Relaxed structures: Fd-3m La2Hf2O7(110) on I-42d CuInS2(110)

1 cell of La2Hf2O7(110) on 2 of CuInS2(110), with [1-10] along [1-10]; the film is strained by +3.4% and +2.4% in the plane and −1.9% along its normal. The learned potential PET-MAD placed the film on the substrate, for up to three pairs of terminations. DFT then relaxed up to 6 Å on each side of the interface, with the rest of the substrate held and the rest of the film rigid, and the same atoms of each slab alone.

The strained slab of Fd-3m La2Hf2O7(110) alone (20 Hf, 20 La and 70 O atoms), relaxed in r2SCAN+rVV10:
110
Lattice="4.4591 6.3681 0 -9.0945 6.3681 0 0 0 32" pbc="T T F"
O -3.169 7.295 6.538
O -1.151 9.997 6.524
La -5.414 6.485 6.749
Hf -3.028 9.361 6.854
O -5.2 8.956 7.057
O -3.463 11.41 7.075
O -6.985 7.356 8.434
La -4.29 3.088 8.464
O -1.907 3.792 8.52
O -4.408 5.562 8.535
La -2.04 6.238 8.531
O 0.085 7.141 8.575
O -2.484 8.934 8.647
O 3.146 5.007 8.692
Hf -8.625 6.039 8.665
Hf -6.334 9.364 8.684
O -0.623 1.028 9.816
O 1.125 3.54 9.822
La 1.463 6.21 10.102
Hf -0.942 3.111 10.195
O -5.18 8.84 10.167
O -3.298 11.512 10.169
La -5.302 6.148 10.537
Hf -3.086 9.362 10.551
O -2.865 2.502 10.762
O -1.047 5.137 10.752
O -2.927 7.324 10.776
O -1.115 9.914 10.772
O -0.136 2.551 12.204
O 2.511 5.449 12.207
Hf -4.19 2.999 12.268
O -3.827 5.134 12.266
Hf -1.947 6.209 12.274
La -8.837 6.325 12.302
O -6.592 7.076 12.298
O -0.23 7.361 12.348
La -6.634 9.445 12.308
O -3.924 9.947 12.291
O -2.878 2.545 13.789
O -1.065 5.133 13.791
O -2.938 7.327 13.79
O -1.121 9.916 13.79
Hf -0.843 3.049 14.128
La -5.388 6.229 14.125
La 1.389 6.229 14.127
Hf -3.158 9.414 14.126
O -0.616 0.962 14.467
O 1.197 3.548 14.467
O -5.198 8.912 14.464
O -3.382 11.502 14.465
La -4.231 3.045 15.99
O -1.576 3.558 15.989
O 2.952 5.136 15.988
O -4.231 5.42 15.989
Hf -8.776 6.23 15.989
La -2.001 6.231 15.989
O 0.232 7.042 15.99
O -6.949 7.325 15.994
O -2.427 8.904 15.99
Hf -6.545 9.413 15.989
O -0.62 0.959 17.514
O 1.197 3.548 17.514
O -5.196 8.913 17.513
O -3.382 11.502 17.516
La 1.389 6.229 17.85
Hf -0.84 3.046 17.851
La -5.388 6.229 17.852
Hf -3.161 9.417 17.853
O -2.88 2.544 18.188
O -1.065 5.134 18.189
O -2.934 7.33 18.191
O -1.121 9.916 18.191
O -0.109 2.536 19.714
Hf -4.228 3.045 19.713
O -3.825 5.136 19.712
O 2.546 5.42 19.714
La -8.777 6.231 19.714
Hf -1.999 6.23 19.714
O -6.545 7.042 19.714
O -0.172 7.325 19.718
La -6.549 9.413 19.714
O -3.894 9.926 19.713
O -2.869 2.544 21.203
O -1.089 5.133 21.224
O -2.962 7.321 21.208
O -1.124 9.945 21.212
La -5.282 6.129 21.469
Hf -3.079 9.355 21.476
Hf -0.926 3.095 21.725
La 1.433 6.245 21.79
O -5.175 8.859 21.834
O -3.308 11.505 21.834
O -0.617 1.01 22.109
O 1.144 3.543 22.103
O 3.125 5.029 23.311
O -2.447 8.909 23.348
Hf -6.346 9.387 23.311
Hf -4.18 12.412 23.337
O 0.093 7.139 23.364
O -1.862 3.763 23.454
O -4.402 5.568 23.47
La -1.999 6.183 23.463
La -4.246 3.071 23.555
O -7.017 7.385 23.575
O -5.179 8.946 24.914
O -3.455 11.382 24.9
Hf -3.001 9.35 25.14
La -5.38 6.527 25.244
O -3.16 7.281 25.464
O -1.113 9.947 25.48
